Relaxed structures from a DFT study of an N dangling bond (backed by three Ga) near the interface of HfO2 on GaN(0001)

They can include metastable forms and reference structures, such as a clean host or a free molecule. Learned potentials proposed many of the starting structures, and made any amorphous part.

A reaction's end (Ga75H5Hf36N75O73, charge +1), relaxed in r2SCAN:
264
Lattice="11.4785 0 0 -0.4415 11.47 0 0.3635 -0.1144 23.3649" pbc="T T T"
N 6.752 0.418 0.061
N 8.982 2.594 0.067
N 5.806 3.36 0.062
N 2.595 3.956 0.097
N 11.014 4.71 0.132
N 4.916 6.376 0.096
N 1.854 7.008 0.087
N 10.273 7.865 0.125
N 1.022 10.239 0.093
N 0.598 1.579 0.177
N 8.048 5.617 0.242
N 7.124 8.659 0.172
N 4.203 9.32 0.177
N 9.375 10.921 0.347
N 3.704 0.959 0.354
Ga 4.395 4.547 0.704
Ga 0.599 8.413 0.691
Ga 2.821 10.584 0.749
Ga 8.52 0.843 0.771
Ga 10.764 2.903 0.815
Ga 7.575 3.767 0.768
Ga 1.296 5.249 0.784
Ga 9.873 6.084 0.827
Ga 5.857 10.11 0.787
Ga 5.419 1.619 0.866
Ga 2.28 2.187 0.886
Ga 6.663 6.811 0.878
Ga 3.558 7.572 0.878
Ga 8.973 9.102 0.87
Ga -0.284 11.385 0.998
N 8.503 0.756 2.74
N 7.604 3.811 2.738
N 4.477 4.566 2.699
N 1.389 5.31 2.747
N 0.548 8.382 2.697
N 5.871 9.956 2.735
N 2.765 10.653 2.739
N 5.413 1.528 2.792
N 2.302 2.248 2.82
N 10.708 2.994 2.781
N 9.809 6.093 2.775
N 6.7 6.866 2.783
N 3.605 7.611 2.795
N 8.928 9.132 2.788
N -0.335 11.407 2.888
Ga 6.747 0.258 3.411
Ga 3.64 0.968 3.398
Ga 8.93 2.532 3.405
Ga 5.827 3.326 3.386
Ga 2.729 4.051 3.394
Ga 11.118 4.79 3.409
Ga 8.047 5.586 3.412
Ga 4.925 6.327 3.403
Ga 1.828 7.093 3.398
Ga 10.277 7.871 3.409
Ga 7.155 8.655 3.417
Ga 4.094 9.408 3.383
Ga 1.02 10.126 3.426
Ga 9.349 10.93 3.437
Ga 0.54 1.745 3.464
N 3.63 0.981 5.347
N 5.831 3.303 5.338
N 4.943 6.348 5.349
N 4.08 9.398 5.34
N 6.73 0.226 5.352
N 0.526 1.756 5.399
N 8.925 2.522 5.366
N 2.733 4.059 5.351
N 11.118 4.811 5.37
N 8.035 5.591 5.362
N 1.842 7.104 5.356
N 10.248 7.876 5.364
N 7.156 8.641 5.36
N 0.983 10.15 5.377
N 9.354 10.925 5.377
Ga 8.485 0.736 6.015
Ga 5.399 1.503 5.959
Ga 2.306 2.263 5.979
Ga 10.685 3.035 6.032
Ga 7.599 3.801 5.988
Ga 4.502 4.568 5.981
Ga 1.403 5.324 6.005
Ga 9.804 6.095 6.011
Ga 6.703 6.863 6.006
Ga 3.612 7.621 5.987
Ga 0.526 8.374 6.024
Ga 8.919 9.144 6.022
Ga 5.834 9.914 5.999
Ga 2.754 10.667 5.99
Ga 11.127 11.432 6.002
N 5.406 1.49 7.899
N 2.302 2.265 7.923
N 7.604 3.797 7.94
N 4.509 4.569 7.924
N 3.6 7.621 7.949
N 5.824 9.907 7.945
N 2.74 10.672 7.937
N 11.558 -0.021 7.951
N 8.486 0.72 7.964
N 10.69 3.042 8.003
N 1.399 5.328 7.971
N 9.793 6.097 7.972
N 6.695 6.871 7.963
N 0.507 8.378 7.977
N 8.911 9.151 7.977
Ga 3.642 0.997 8.534
Ga 5.825 3.27 8.527
Ga 2.748 4.044 8.542
Ga 6.709 0.213 8.582
Ga 0.553 1.748 8.594
Ga 8.91 2.502 8.581
Ga 11.112 4.843 8.636
Ga 8.019 5.591 8.584
Ga 4.924 6.351 8.592
Ga 1.84 7.115 8.603
Ga 10.213 7.877 8.645
Ga 7.146 8.658 8.634
Ga 4.064 9.403 8.59
Ga 0.963 10.179 8.562
Ga 9.373 10.924 8.637
N 6.712 0.199 10.527
N 3.66 1.008 10.459
N 5.826 3.251 10.454
N 2.775 4.036 10.481
N 7.989 5.586 10.533
N 4.042 9.411 10.545
N 0.95 10.195 10.496
N 0.579 1.764 10.569
N 8.904 2.482 10.553
N 11.113 4.857 10.649
N 4.89 6.354 10.56
N 1.809 7.114 10.587
N 10.195 7.878 10.605
N 7.13 8.675 10.588
N 9.392 10.93 10.601
Ga 7.558 3.783 11.048
Ga 2.383 2.266 11.126
Ga 10.685 3.028 11.07
Ga 4.538 4.525 11.115
Ga 1.476 5.276 11.13
Ga 6.678 6.893 11.146
Ga 0.478 8.447 11.113
Ga 2.722 10.716 11.075
Ga 11.592 -0.023 11.248
Ga 8.456 0.666 11.159
Ga 5.412 1.49 11.162
Ga 3.574 7.653 11.189
Ga 9.71 6.119 11.3
Ga 8.89 9.158 11.35
Ga 5.783 9.937 11.259
O 10.6 2.808 12.925
O 7.508 3.679 12.918
O 4.803 4.218 12.944
O 2.053 5.265 12.948
H 8.858 9.251 12.901
O 2.506 11.036 12.856
O 5.391 1.272 12.969
O 2.512 2.396 13.023
O 6.403 6.898 12.989
O 0.623 8.631 12.99
O 0.339 0.086 13.122
O 8.316 0.608 13.083
O 9.245 6.24 13.074
O 3.377 7.871 13.076
O 5.639 9.926 13.119
Hf 8.813 2.471 13.889
Hf 1.519 7.044 13.883
Hf 0.696 1.937 13.98
Hf 6.432 5.099 14.083
Hf 3.925 0.829 14.158
Hf 5.127 8.036 14.174
Hf 3.338 4.345 14.33
Hf 1.228 10.207 14.317
O 4.688 6.032 14.611
Hf 6.867 11.089 14.596
O 11.425 5.99 14.696
O 8.96 4.103 15.05
Hf 9.413 6.182 15.011
O 6.789 9.016 14.983
O 1.886 0.818 15.154
O 1.475 3.42 15.2
O 3.083 10.445 15.155
O 10.453 1.83 15.356
O 3.979 2.538 15.443
O 2.398 5.919 15.436
O 5.566 0.382 15.546
O 7.742 1.714 15.5
O 1.431 8.282 15.472
O 7.418 6.322 15.574
O 6.028 4.099 15.779
O 11.307 10.177 15.769
O 8.517 10.73 15.874
O 4.284 8.376 16.113
O 9.67 7.946 16.226
Hf 0.678 4.956 16.341
Hf 10.687 0.183 16.666
Hf 6.008 2.224 16.686
Hf 7.808 8.859 16.657
Hf 9.357 3.136 16.896
O 9.95 5.254 16.88
Hf 4.18 10.39 16.851
Hf 2.506 2.207 17.009
Hf 2.982 7.132 16.989
Hf -0.029 8.607 17.122
O 6.211 10.155 17.161
O 4.642 5.869 17.309
O 2.401 4.348 17.374
Hf 6.677 5.456 17.416
O 0.839 1.183 17.541
O 0.641 6.609 17.549
O 7.53 3.443 17.589
O 11.379 3.571 17.578
O 3.541 0.518 17.686
O 2.034 8.917 17.825
O 6.89 7.502 17.913
O 9.792 1.432 18.041
O 4.426 2.84 18.076
O 10.615 10.185 18.181
O 6.096 0.924 18.352
O 8.172 9.576 18.689
Hf 3.817 4.727 18.783
O 8.385 5.775 18.846
Hf 10.366 5.641 18.874
O 4.389 9.826 18.857
O 3.019 6.715 19.06
Hf 11.535 2.253 19.173
O 5.853 4.857 19.245
O 10.255 7.666 19.194
Hf 6.346 10.572 19.174
O 2.176 2.664 19.318
Hf 4.295 1.19 19.589
O 10.092 3.726 19.633
Hf 7.913 7.59 19.7
Hf 2.772 8.966 19.673
Hf 9.619 10.48 19.947
O 11.372 0.558 20.289
O 2.266 10.74 20.318
O 8.338 0.174 20.426
O 6.412 8.936 20.476
O 5.674 0.082 20.741
O 5.519 2.535 20.68
O 1.291 5.067 20.664
O 1.26 7.892 20.785
O 3.855 4.726 20.937
Hf 6.171 4.417 21.142
O 10.053 5.888 21.113
O 3.911 7.924 21.082
O 8.953 8.767 21.102
O 6.869 6.478 21.177
O 11.693 2.81 21.286
O 7.936 3.418 21.252
Hf 2.529 6.417 21.323
Hf 10.776 7.843 21.324
O 11.115 9.876 21.268
O 2.952 1.47 21.357
Hf 2.156 3.323 21.427
Hf 7.069 1.351 21.475
Hf 1.404 -0.029 21.614
Hf 10.017 3.902 21.664
Hf 5.613 7.988 21.987
H 8.343 5.715 22.608
H 7.888 8.625 22.577
H 4.013 0.946 22.701
H 9.845 10.741 22.702

A reaction's end (Ga75H5Hf36N75O73, charge +1), relaxed in r2SCAN under constraints:
264
Lattice="11.4785 0 0 -0.4415 11.47 0 0.3635 -0.1144 23.3649" pbc="T T T"
N 6.729 0.387 0.077
N 8.961 2.561 0.078
N 5.792 3.305 0.094
N 2.58 3.942 0.106
N 4.917 6.332 0.086
N 1.853 7 0.101
N 10.266 7.854 0.109
N 1.012 10.226 0.101
N 0.574 1.552 0.178
N 11.002 4.706 0.151
N 7.044 8.578 0.223
N 4.187 9.311 0.212
N 9.345 10.89 0.335
N 3.679 0.936 0.364
N 8.041 5.55 0.452
Ga 4.387 4.52 0.701
Ga 0.581 8.401 0.684
Ga 8.498 0.807 0.769
Ga 10.747 2.883 0.798
Ga 7.558 3.723 0.78
Ga 1.29 5.245 0.786
Ga 9.852 6.086 0.838
Ga 8.865 9.057 0.779
Ga 5.852 10.069 0.814
Ga 2.806 10.56 0.76
Ga 5.398 1.573 0.885
Ga 2.257 2.169 0.879
Ga 6.65 6.776 0.911
Ga 3.574 7.553 0.866
Ga -0.319 11.351 0.988
N 8.489 0.731 2.744
N 4.463 4.54 2.707
N 0.535 8.365 2.697
N 5.394 1.5 2.812
N 2.286 2.226 2.819
N 10.697 2.975 2.778
N 7.59 3.775 2.779
N 1.381 5.291 2.752
N 9.811 6.074 2.808
N 6.677 6.83 2.841
N 3.595 7.586 2.796
N 8.905 9.107 2.751
N 5.855 9.938 2.771
N 2.75 10.632 2.752
N -0.354 11.385 2.884
Ga 6.737 0.241 3.422
Ga 3.62 0.945 3.405
Ga 8.932 2.497 3.409
Ga 5.798 3.298 3.394
Ga 2.713 4.027 3.392
Ga 11.117 4.766 3.412
Ga 8.038 5.561 3.418
Ga 4.899 6.3 3.416
Ga 1.816 7.077 3.393
Ga 10.259 7.872 3.395
Ga 7.148 8.633 3.414
Ga 4.076 9.381 3.386
Ga 1.003 10.11 3.423
Ga 9.331 10.894 3.419
Ga 0.526 1.719 3.456
N 5.82 3.285 5.346
N 4.067 9.38 5.347
N 6.72 0.21 5.363
N 3.616 0.965 5.354
N 0.514 1.739 5.396
N 8.917 2.504 5.371
N 2.722 4.041 5.353
N 11.11 4.793 5.374
N 8.028 5.572 5.374
N 4.928 6.329 5.364
N 1.831 7.09 5.356
N 10.235 7.863 5.359
N 7.148 8.623 5.366
N 0.971 10.134 5.376
N 9.342 10.904 5.368
Ga 8.478 0.713 6.016
Ga 5.386 1.483 5.964
Ga 2.292 2.247 5.981
Ga 10.679 3.018 6.035
Ga 7.59 3.782 5.993
Ga 4.488 4.549 5.988
Ga 1.397 5.31 6.007
Ga 9.797 6.081 6.011
Ga 6.693 6.846 6.008
Ga 3.598 7.606 5.993
Ga 0.516 8.359 6.021
Ga 8.908 9.128 6.025
Ga 5.823 9.896 6.001
Ga 2.74 10.65 5.992
Ga 11.113 11.414 5.998
N 11.548 -0.032 7.949
N 5.397 1.477 7.902
N 2.292 2.254 7.924
N 7.597 3.783 7.942
N 4.5 4.556 7.928
N 5.815 9.895 7.947
N 2.731 10.659 7.938
N 8.479 0.708 7.965
N 10.682 3.031 8.004
N 1.392 5.318 7.972
N 9.787 6.087 7.971
N 6.687 6.859 7.965
N 3.591 7.61 7.954
N 0.498 8.366 7.976
N 8.904 9.14 7.979
Ga 3.631 0.986 8.535
Ga 5.817 3.258 8.531
Ga 2.738 4.033 8.547
Ga 6.703 0.202 8.585
Ga 0.544 1.735 8.598
Ga 8.903 2.49 8.584
Ga 11.106 4.833 8.64
Ga 8.013 5.58 8.584
Ga 4.915 6.34 8.595
Ga 1.831 7.105 8.609
Ga 10.206 7.866 8.649
Ga 7.138 8.647 8.637
Ga 4.055 9.393 8.594
Ga 0.953 10.169 8.565
Ga 9.366 10.914 8.643
N 6.708 0.194 10.527
N 3.652 1 10.458
N 5.82 3.245 10.455
N 2.77 4.029 10.483
N 7.984 5.579 10.531
N 4.036 9.407 10.546
N 0.941 10.191 10.498
N 0.571 1.756 10.569
N 8.899 2.475 10.551
N 11.109 4.85 10.649
N 4.885 6.347 10.559
N 1.804 7.11 10.59
N 10.191 7.871 10.606
N 7.124 8.671 10.588
N 9.385 10.925 10.606
Ga 7.553 3.775 11.05
Ga 2.376 2.258 11.128
Ga 10.679 3.021 11.073
Ga 4.533 4.519 11.121
Ga 1.473 5.272 11.139
Ga 6.674 6.887 11.145
Ga 0.472 8.443 11.12
Ga 2.714 10.709 11.082
Ga 8.449 0.662 11.171
Ga 5.405 1.483 11.16
Ga 3.571 7.648 11.193
Ga 11.585 -0.028 11.26
Ga 9.705 6.111 11.302
Ga 5.776 9.933 11.266
Ga 8.885 9.15 11.352
O 10.595 2.812 12.925
O 7.509 3.679 12.916
O 4.811 4.227 12.945
O 2.063 5.274 12.949
H 8.86 9.242 12.901
O 2.491 11.043 12.857
O 5.381 1.277 12.964
O 2.505 2.395 13.02
O 6.407 6.907 12.984
O 0.621 8.639 12.992
O 0.325 0.095 13.132
O 8.309 0.62 13.089
O 9.235 6.238 13.07
O 3.385 7.877 13.075
O 5.627 9.935 13.121
Hf 8.812 2.482 13.902
Hf 1.529 7.059 13.887
Hf 0.695 1.951 13.984
Hf 6.452 5.112 14.083
Hf 3.913 0.842 14.154
Hf 5.135 8.05 14.179
Hf 3.354 4.365 14.339
Hf 1.221 10.212 14.333
O 4.702 6.043 14.608
Hf 6.859 11.113 14.615
O 11.43 6.003 14.679
Hf 9.419 6.21 15.01
O 6.808 9.034 14.968
O 8.944 4.123 15.051
O 1.874 0.829 15.161
O 1.474 3.433 15.203
O 3.077 10.465 15.154
O 10.455 1.87 15.37
O 3.977 2.557 15.437
O 2.413 5.933 15.43
O 5.549 0.413 15.541
O 7.733 1.722 15.503
O 1.445 8.298 15.472
O 7.423 6.338 15.565
O 6.024 4.12 15.779
O 11.323 10.189 15.802
O 8.54 10.763 15.858
O 4.289 8.397 16.105
O 9.683 7.972 16.224
Hf 0.687 4.977 16.328
Hf 7.832 8.9 16.64
Hf 10.709 0.21 16.672
Hf 6.002 2.246 16.687
Hf 4.18 10.409 16.845
Hf 9.363 3.168 16.904
O 9.961 5.292 16.857
Hf 2.522 2.228 17.015
Hf 2.973 7.159 16.995
O 6.224 10.213 17.121
Hf -0.017 8.616 17.172
O 4.641 5.884 17.305
O 2.407 4.358 17.369
Hf 6.672 5.483 17.409
O 0.833 1.252 17.547
O 0.718 6.627 17.507
O 7.539 3.474 17.578
O 3.542 0.533 17.695
O 11.364 3.666 17.652
O 2.054 8.946 17.842
O 6.885 7.544 17.884
O 9.803 1.458 18.05
O 4.414 2.856 18.073
O 10.631 10.231 18.198
O 6.103 0.97 18.353
O 8.181 9.633 18.65
Hf 3.814 4.749 18.785
O 8.405 5.833 18.836
O 4.428 9.853 18.842
Hf 10.384 5.629 18.87
O 3.063 6.758 19.068
O 10.411 7.667 19.123
Hf 11.529 2.296 19.2
O 5.857 4.833 19.219
Hf 6.365 10.634 19.152
O 2.175 2.702 19.335
Hf 4.287 1.207 19.611
O 10.035 3.724 19.66
Hf 7.885 7.65 19.665
Hf 2.832 8.991 19.69
Hf 9.625 10.554 19.94
O 11.405 0.61 20.322
O 2.32 10.774 20.328
O 8.334 0.236 20.424
O 6.443 9.011 20.472
O 1.357 5.122 20.645
O 5.675 0.109 20.739
O 5.51 2.559 20.691
O 1.315 7.94 20.813
O 3.889 4.749 20.95
O 6.744 6.516 21.036
O 9.026 8.823 20.957
Hf 6.134 4.471 21.14
O 10.118 5.91 21.078
O 3.964 7.974 21.115
O 11.681 2.895 21.303
O 7.907 3.468 21.294
Hf 2.593 6.465 21.346
Hf 10.818 7.884 21.269
O 11.141 9.915 21.258
O 2.95 1.506 21.369
Hf 2.151 3.365 21.419
Hf 7.048 1.384 21.502
Hf 1.432 -0.019 21.626
Hf 9.964 3.951 21.679
Hf 5.722 8.045 22.009
H 8.592 6.6 22.226
H 8.47 7.351 22.372
H 4.004 0.929 22.71
H 9.821 10.739 22.689

A reaction's end (Ga75H5Hf36N75O73, charge +1), relaxed in HSE06:
264
Lattice="11.4785 0 0 -0.4415 11.47 0 0.3635 -0.1144 23.3649" pbc="T T T"
N 6.73 0.407 0.095
N 8.96 2.573 0.105
N 5.786 3.355 0.09
N 4.908 6.366 0.097
N 1.844 7.024 0.145
N 10.255 7.857 0.105
N 1 10.242 0.11
N 0.589 1.57 0.215
N 2.577 3.964 0.152
N 10.96 4.685 0.2
N 7.004 8.616 0.209
N 4.18 9.327 0.198
N 3.667 0.965 0.341
N 9.338 10.908 0.346
N 7.986 5.605 0.371
Ga 4.381 4.556 0.734
Ga 0.564 8.421 0.719
Ga 8.819 9.063 0.745
Ga 8.489 0.812 0.814
Ga 7.539 3.759 0.832
Ga 1.267 5.26 0.812
Ga 5.845 10.058 0.846
Ga 2.804 10.577 0.754
Ga 5.391 1.604 0.879
Ga 2.263 2.189 0.921
Ga 10.749 2.871 0.891
Ga 9.825 6.099 0.853
Ga 3.565 7.594 0.882
Ga 6.617 6.859 0.981
Ga -0.323 11.358 1.001
N 4.452 4.564 2.727
N 0.517 8.38 2.714
N 8.885 9.119 2.736
N 8.474 0.746 2.769
N 5.381 1.525 2.806
N 2.277 2.241 2.848
N 10.682 2.982 2.827
N 7.579 3.789 2.788
N 1.359 5.306 2.77
N 9.781 6.089 2.799
N 3.584 7.606 2.81
N 5.831 9.961 2.797
N 2.738 10.653 2.75
N 6.662 6.848 2.876
N -0.368 11.399 2.895
Ga 6.714 0.257 3.435
Ga 3.616 0.959 3.416
Ga 8.903 2.514 3.441
Ga 5.794 3.317 3.411
Ga 2.702 4.048 3.409
Ga 11.089 4.792 3.428
Ga 8.02 5.575 3.443
Ga 4.887 6.322 3.444
Ga 1.804 7.094 3.402
Ga 10.23 7.883 3.396
Ga 7.133 8.656 3.427
Ga 4.062 9.403 3.403
Ga 0.993 10.125 3.43
Ga 9.317 10.895 3.424
Ga 0.517 1.725 3.484
N 6.707 0.227 5.375
N 3.609 0.976 5.364
N 0.505 1.748 5.416
N 8.904 2.514 5.394
N 5.806 3.298 5.36
N 2.71 4.054 5.367
N 11.095 4.806 5.386
N 8.015 5.581 5.39
N 4.912 6.342 5.385
N 1.819 7.101 5.364
N 10.221 7.875 5.362
N 7.136 8.639 5.378
N 4.052 9.392 5.361
N 0.962 10.146 5.382
N 9.331 10.914 5.374
Ga 8.467 0.723 6.021
Ga 5.378 1.499 5.974
Ga 2.285 2.257 5.985
Ga 10.666 3.03 6.04
Ga 7.576 3.794 6.003
Ga 4.477 4.561 5.998
Ga 1.382 5.322 6.009
Ga 9.783 6.095 6.014
Ga 6.681 6.861 6.011
Ga 3.585 7.618 6.002
Ga 0.5 8.37 6.017
Ga 8.896 9.138 6.027
Ga 5.812 9.909 6.003
Ga 2.73 10.662 5.998
Ga 11.101 11.422 5.999
N 5.39 1.486 7.912
N 2.286 2.261 7.93
N 4.491 4.564 7.939
N 2.724 10.668 7.944
N 11.541 -0.026 7.95
N 8.471 0.715 7.972
N 10.674 3.038 8.012
N 7.586 3.791 7.954
N 1.384 5.326 7.976
N 9.777 6.096 7.976
N 6.676 6.867 7.971
N 3.582 7.618 7.963
N 0.491 8.374 7.974
N 8.893 9.147 7.982
N 5.806 9.901 7.951
Ga 3.626 0.993 8.532
Ga 5.807 3.266 8.533
Ga 2.73 4.042 8.543
Ga 6.694 0.206 8.579
Ga 0.538 1.741 8.586
Ga 8.893 2.497 8.579
Ga 11.097 4.841 8.629
Ga 8.003 5.59 8.579
Ga 4.908 6.348 8.594
Ga 1.822 7.114 8.602
Ga 10.199 7.876 8.637
Ga 7.129 8.652 8.633
Ga 4.048 9.399 8.59
Ga 0.947 10.175 8.554
Ga 9.358 10.918 8.633
N 6.704 0.192 10.524
N 3.652 1.005 10.458
N 5.812 3.248 10.461
N 2.761 4.034 10.48
N 7.977 5.585 10.529
N 4.033 9.408 10.547
N 0.942 10.194 10.489
N 0.569 1.759 10.562
N 8.891 2.481 10.556
N 11.104 4.854 10.64
N 4.879 6.349 10.563
N 1.799 7.114 10.588
N 10.19 7.88 10.594
N 7.117 8.667 10.589
N 9.383 10.928 10.597
Ga 10.677 3.026 11.048
Ga 7.544 3.785 11.039
Ga 8.446 0.662 11.144
Ga 2.374 2.262 11.11
Ga 4.523 4.522 11.113
Ga 1.464 5.277 11.119
Ga 6.667 6.886 11.146
Ga 0.469 8.448 11.101
Ga 2.712 10.714 11.062
Ga 11.584 -0.026 11.232
Ga 5.406 1.483 11.153
Ga 3.566 7.65 11.183
Ga 9.703 6.121 11.273
Ga 8.881 9.154 11.334
Ga 5.774 9.931 11.254
O 2.514 11.034 12.848
O 10.602 2.795 12.902
O 7.493 3.686 12.912
O 4.779 4.221 12.947
O 2.045 5.279 12.939
H 8.854 9.257 12.891
O 5.414 1.254 12.962
O 2.51 2.382 13.006
O 9.256 6.269 13.043
O 6.389 6.879 12.994
O 0.635 8.642 12.976
O 0.349 0.079 13.108
O 8.314 0.611 13.073
O 3.389 7.866 13.076
O 5.644 9.922 13.119
Hf 8.813 2.479 13.848
Hf 0.696 1.929 13.948
Hf 1.526 7.057 13.871
Hf 3.94 0.823 14.137
Hf 6.407 5.085 14.092
Hf 5.13 8.027 14.181
Hf 3.318 4.357 14.326
Hf 1.236 10.216 14.296
O 4.679 6.026 14.624
Hf 6.861 11.089 14.565
O 11.42 6.013 14.678
O 9.004 4.11 14.993
Hf 9.4 6.216 14.97
O 6.802 9.027 14.974
O 1.45 3.432 15.147
O 3.091 10.464 15.15
O 1.901 0.84 15.15
O 10.461 1.825 15.335
O 3.993 2.527 15.413
O 2.385 5.944 15.416
O 7.755 1.762 15.5
O 1.423 8.321 15.452
O 5.586 0.381 15.551
O 7.412 6.279 15.551
O 6.002 4.097 15.807
O -0.15 10.22 15.762
O 8.525 10.769 15.865
O 4.279 8.365 16.119
O 9.694 7.973 16.215
Hf 0.672 4.956 16.292
Hf 7.845 8.91 16.636
Hf 10.712 0.213 16.676
Hf 6.022 2.222 16.697
Hf 9.325 3.127 16.825
O 9.895 5.297 16.822
Hf 4.185 10.368 16.849
Hf 2.551 2.182 16.941
Hf 2.985 7.095 17.022
Hf 0.031 8.623 17.075
O 6.215 10.142 17.173
O 2.432 4.302 17.259
Hf 6.644 5.465 17.432
O 4.62 5.86 17.353
O 0.849 1.295 17.546
O 0.677 6.609 17.478
O 7.532 3.459 17.583
O 11.273 3.679 17.615
O 3.533 0.493 17.702
O 6.944 7.511 17.858
O 2.106 8.889 17.857
O 9.797 1.47 18.022
O 4.365 2.77 18.117
O 10.657 10.18 18.162
O 6.139 0.934 18.358
O 8.225 9.607 18.653
Hf 3.751 4.656 18.815
Hf 10.316 5.583 18.768
O 8.36 5.771 18.862
O 4.408 9.947 18.887
O 2.968 6.641 19.096
Hf 11.543 2.341 19.199
O 10.344 7.547 19.244
Hf 6.404 10.58 19.174
O 5.801 4.823 19.271
O 2 3.086 19.404
Hf 4.375 1.053 19.619
Hf 7.945 7.652 19.651
Hf 2.867 8.944 19.731
O 10.155 3.814 19.76
Hf 9.67 10.53 19.93
O 11.486 0.563 20.217
O 8.393 0.195 20.431
O 6.445 8.889 20.403
O 2.387 10.72 20.42
O 5.557 2.483 20.718
O 5.766 0.046 20.767
O 1.347 7.969 20.837
O 3.778 4.712 20.957
O 9.047 8.812 20.992
O 1.126 5.209 21.092
O 4.02 7.914 21.102
O 2.917 1.539 21.229
Hf 6.167 4.368 21.159
H 8.819 6.013 21.241
O 7.018 6.444 21.189
O 7.947 3.421 21.302
O 9.794 5.92 21.274
Hf 10.852 7.92 21.318
O 11.154 9.917 21.27
O 11.651 2.728 21.36
Hf 2.588 6.457 21.421
Hf 7.122 1.342 21.529
Hf 2.087 3.391 21.493
Hf 1.454 0.003 21.622
Hf 10.059 3.827 21.812
Hf 5.803 7.995 22.056
H 3.995 0.971 22.693
H 9.799 10.784 22.702
H 8.177 5.679 22.756
